Relaxed structures: I-42d ZnSiAs2(110) on Pnma GdGaO3(100)

2 cells of ZnSiAs2(110) on 2 of GdGaO3(100), with [1-10] along [010]; the film is strained by −3.0% and −4.2% in the plane and +2.1% along its normal. The learned potential PET-MAD placed the film on the substrate, for up to three pairs of terminations. DFT then relaxed up to 6 Å on each side of the interface, with the rest of the substrate held and the rest of the film rigid, and the same atoms of each slab alone.

The interface (48 As, 28 Ga, 28 Gd, 84 O, 24 Si and 24 Zn atoms), relaxed in r2SCAN+rVV10:
236
Lattice="0 7.5784 0 -10.5705 0 0 0 0 56" pbc="T T F"
O -7.02 0.148 6.637
O -1.735 0.148 6.637
O -7.021 3.644 6.634
O -1.736 3.644 6.634
O -10.012 1.896 7.248
O -4.726 1.896 7.248
Gd -7.769 5.686 7.266
Gd -2.484 5.686 7.266
Ga -5.401 0.13 7.602
Ga -0.116 0.13 7.602
Ga -5.403 3.662 7.6
Ga -0.117 3.662 7.6
O -5.602 5.684 7.598
O -0.316 5.684 7.598
Gd -7.876 1.897 7.725
Gd -2.591 1.897 7.725
O -9.004 4.185 8.567
O -3.719 4.185 8.567
O -9.005 7.183 8.566
O -3.719 7.183 8.566
O -6.291 0.395 9.27
O -1.006 0.395 9.27
O -6.295 3.39 9.267
O -1.009 3.39 9.267
Gd -10.424 5.684 9.883
Gd -5.139 5.684 9.883
O -8.491 1.895 10.037
O -3.206 1.895 10.037
Ga -7.94 0.022 10.236
Ga -2.655 0.022 10.236
Ga -7.94 3.769 10.236
Ga -2.655 3.769 10.236
O -7.388 5.684 10.365
O -2.103 5.684 10.365
Gd -5.368 1.895 10.649
Gd -0.083 1.895 10.649
O -9.503 4.203 11.371
O -4.218 4.203 11.371
O -9.502 7.164 11.372
O -4.216 7.164 11.372
O -6.88 0.392 11.908
O -1.595 0.392 11.908
O -6.88 3.397 11.908
O -1.595 3.397 11.908
Gd -8.016 5.684 12.666
Gd -2.731 5.684 12.666
O -10.043 1.895 12.848
O -4.758 1.895 12.848
Ga -5.285 0 13.014
Ga 0 0 13.014
Ga -5.285 3.789 13.014
Ga 0 3.789 13.014
O -5.813 5.684 13.18
O -0.527 5.684 13.18
Gd -7.84 1.895 13.361
Gd -2.554 1.895 13.361
O -8.975 4.181 14.119
O -3.69 4.181 14.119
O -8.975 7.186 14.119
O -3.69 7.186 14.119
O -6.333 0.392 14.673
O -1.048 0.392 14.673
O -6.333 3.397 14.673
O -1.048 3.397 14.673
Gd -10.482 5.684 15.43
Gd -5.197 5.684 15.43
O -8.455 1.895 15.612
O -3.17 1.895 15.612
Ga -7.928 0 15.778
Ga -2.643 0 15.778
Ga -7.928 3.789 15.778
Ga -2.643 3.789 15.778
O -7.4 5.684 15.944
O -2.115 5.684 15.944
Gd -5.374 1.895 16.126
Gd -0.088 1.895 16.126
O -9.523 4.181 16.883
O -4.238 4.181 16.883
O -9.523 7.186 16.883
O -4.238 7.186 16.883
O -6.88 0.392 17.437
O -1.595 0.392 17.437
O -6.88 3.397 17.437
O -1.595 3.397 17.437
Gd -8.016 5.684 18.194
Gd -2.731 5.684 18.194
O -10.043 1.895 18.376
O -4.758 1.895 18.376
Ga -5.285 0 18.542
Ga 0 0 18.542
Ga -5.285 3.789 18.542
Ga 0 3.789 18.542
O -5.813 5.684 18.708
O -0.527 5.684 18.708
Gd -7.84 1.895 18.89
Gd -2.554 1.895 18.89
O -8.975 4.181 19.647
O -3.69 4.181 19.647
O -8.975 7.186 19.647
O -3.69 7.186 19.647
O -6.336 0.378 20.21
O -1.054 0.363 20.21
O -6.34 3.415 20.215
O -1.05 3.42 20.207
Gd -10.499 5.682 20.971
Gd -5.217 5.684 21.006
O -8.391 1.905 21.135
O -3.097 1.884 21.148
Ga -7.914 3.809 21.319
Ga -2.637 3.802 21.299
Ga -7.927 7.563 21.299
Ga -2.622 7.56 21.314
O -7.45 5.687 21.491
O -2.16 5.68 21.538
Gd -5.327 1.901 21.601
Gd -0.032 1.886 21.575
O -4.275 4.03 22.27
O -9.505 4.145 22.338
O -9.564 7.276 22.276
O -4.212 7.292 22.331
O -6.98 0.365 23.061
O -1.665 0.363 23.14
O -6.983 3.43 23.143
O -1.666 3.418 23.059
O -5.707 5.698 23.671
O -10.091 1.929 23.761
O -4.946 1.861 23.863
Ga -10.546 3.823 23.887
Ga -5.259 3.874 23.912
Gd -7.974 5.703 23.863
Gd -2.659 5.666 23.895
O -0.432 5.666 23.878
Ga -10.521 7.53 23.916
Ga -5.282 7.51 23.878
Gd -2.762 1.953 24.43
Gd -7.986 1.83 24.496
O -3.742 3.981 25.024
O -9.017 7.388 25.038
O -9.159 3.966 25.28
O -3.884 7.402 25.262
As -0.825 1.955 26.584
As -6.373 5.711 26.56
Si -10.058 3.837 26.74
As -1 5.638 26.717
Si -4.79 7.356 26.731
As -6.064 1.806 26.754
Zn -4.782 3.935 26.84
Zn -10.043 7.524 26.84
Si -7.354 1.898 28.733
Zn -2.007 1.877 28.692
As -8.725 3.778 28.671
As -3.452 7.535 28.653
As -8.705 0.011 28.831
As -3.429 3.803 28.824
Zn -7.276 5.675 28.776
Si -2.071 5.679 28.785
As -6.107 1.928 30.718
As -0.791 5.709 30.739
Zn -4.687 0.014 30.753
As -0.82 1.846 30.816
Zn -9.979 3.768 30.758
Si -4.717 3.771 30.78
As -6.063 5.647 30.847
Si -10.003 7.578 30.78
As -3.452 3.744 32.744
As -8.737 7.534 32.744
As -3.444 0.037 32.85
Zn -7.354 1.888 32.79
Si -2.076 1.892 32.798
As -8.729 3.826 32.85
Si -7.361 5.681 32.798
Zn -2.069 5.677 32.79
As -0.799 1.929 34.762
Si -10.005 3.786 34.815
Zn -4.713 3.779 34.818
As -6.084 5.718 34.762
Zn -9.998 7.569 34.818
Si -4.72 7.575 34.815
As -6.097 1.849 34.867
As -0.812 5.638 34.867
Si -7.361 1.892 36.838
Zn -2.069 1.888 36.829
As -8.737 3.744 36.783
Zn -7.354 5.677 36.829
Si -2.076 5.681 36.838
As -3.452 7.534 36.783
As -8.729 0.037 36.889
As -3.444 3.826 36.889
As -6.084 1.929 38.801
As -0.799 5.718 38.801
As -0.812 1.849 38.906
Zn -9.998 3.779 38.857
Si -4.72 3.786 38.854
As -6.097 5.638 38.906
Si -10.005 7.575 38.854
Zn -4.713 7.569 38.857
As -3.452 3.744 40.822
As -8.737 7.534 40.822
As -3.444 0.037 40.928
Zn -7.354 1.888 40.868
Si -2.076 1.892 40.877
As -8.729 3.826 40.928
Si -7.361 5.681 40.877
Zn -2.069 5.677 40.868
As -0.799 1.929 42.84
As -6.084 5.718 42.84
As -6.097 1.849 42.945
Si -10.005 3.786 42.893
Zn -4.713 3.779 42.896
As -0.812 5.638 42.945
Zn -9.998 7.569 42.896
Si -4.72 7.575 42.893
Si -7.373 1.875 44.89
Zn -2.086 1.907 44.874
As -8.741 3.744 44.893
Zn -7.371 5.697 44.874
Si -2.088 5.665 44.89
As -3.456 7.533 44.893
As -8.773 0.039 44.968
As -3.488 3.828 44.968
As -6.068 1.907 46.824
As -0.783 5.696 46.824
Si -10.047 0.031 46.967
As -0.839 1.919 46.967
Si -4.762 3.82 46.967
As -6.124 5.708 46.967
Zn -4.606 0.018 47.102
Zn -9.891 3.807 47.102
Si -2.567 1.756 48.52
Zn -7.734 1.941 48.514
Si -7.852 5.545 48.52
Zn -2.449 5.731 48.514
As -3.68 3.711 49.053
As -8.966 7.5 49.053
As -3.62 0.006 49.411
As -8.906 3.795 49.411

The strained slab of I-42d ZnSiAs2(110) alone (48 As, 24 Si and 24 Zn atoms), relaxed in r2SCAN+rVV10:
96
Lattice="0 7.5784 0 -10.5705 0 0 0 0 38.4" pbc="T T F"
As -1.028 1.901 7.618
As -6.313 5.69 7.618
As -6.378 1.795 7.974
As -1.092 5.584 7.974
Zn -10.444 0.031 8.521
Si -10.532 3.638 8.522
Zn -5.159 3.821 8.521
Si -5.247 7.428 8.522
Zn -1.988 1.918 9.94
Zn -7.273 5.707 9.94
As -3.509 0.025 10.059
Si -7.45 1.909 10.064
As -8.794 3.814 10.059
Si -2.165 5.699 10.063
As -3.477 3.788 10.206
As -8.763 7.577 10.206
As -0.856 1.838 12.147
As -6.18 1.926 12.057
As -6.142 5.627 12.147
As -0.895 5.716 12.057
Zn -4.768 0.01 12.158
Zn -10.053 3.799 12.158
Si -4.772 3.757 12.152
Si -10.057 7.546 12.152
Zn -7.396 1.881 14.145
As -3.494 3.737 14.099
Zn -2.111 5.67 14.145
As -8.779 7.526 14.099
As -3.486 0.03 14.204
Si -2.118 1.885 14.153
As -8.771 3.819 14.204
Si -7.403 5.674 14.153
As -0.841 1.921 16.116
As -6.126 5.71 16.116
As -6.14 1.841 16.221
Si -10.047 3.779 16.17
Zn -4.755 3.772 16.173
As -0.854 5.631 16.221
Zn -10.04 7.561 16.173
Si -4.762 7.568 16.17
As -8.779 3.737 18.138
As -3.494 7.526 18.138
As -8.771 0.03 18.243
Si -7.403 1.885 18.192
Zn -2.111 1.881 18.184
As -3.486 3.819 18.243
Zn -7.396 5.67 18.184
Si -2.118 5.674 18.192
As -6.126 1.921 20.155
Zn -10.04 3.772 20.212
Si -4.762 3.779 20.209
As -0.841 5.71 20.155
Si -10.047 7.568 20.209
Zn -4.755 7.561 20.212
As -0.854 1.841 20.261
As -6.14 5.631 20.261
Zn -7.396 1.881 22.223
Si -2.118 1.885 22.231
As -3.494 3.737 22.177
Si -7.403 5.674 22.231
Zn -2.111 5.67 22.223
As -8.779 7.526 22.177
As -3.486 0.03 22.283
As -8.771 3.819 22.283
As -0.841 1.921 24.194
Si -10.047 3.779 24.248
As -6.126 5.71 24.194
Si -4.762 7.568 24.248
As -6.14 1.841 24.3
Zn -4.755 3.772 24.251
As -0.854 5.631 24.3
Zn -10.04 7.561 24.251
Si -7.415 1.868 26.244
Zn -2.128 1.9 26.229
As -8.784 3.736 26.248
Zn -7.413 5.689 26.229
Si -2.13 5.657 26.244
As -3.498 7.525 26.248
As -8.815 0.031 26.323
As -3.53 3.821 26.323
As -6.111 1.9 28.178
As -0.825 5.689 28.178
Si -10.089 0.023 28.322
As -0.881 1.912 28.322
Si -4.804 3.813 28.322
As -6.167 5.701 28.322
Zn -4.648 0.01 28.456
Zn -9.933 3.799 28.456
Si -2.609 1.749 29.875
Zn -7.776 1.934 29.869
Si -7.894 5.538 29.875
Zn -2.491 5.723 29.869
As -3.723 3.703 30.408
As -9.008 7.492 30.408
As -8.948 3.788 30.766
As -3.663 7.577 30.766
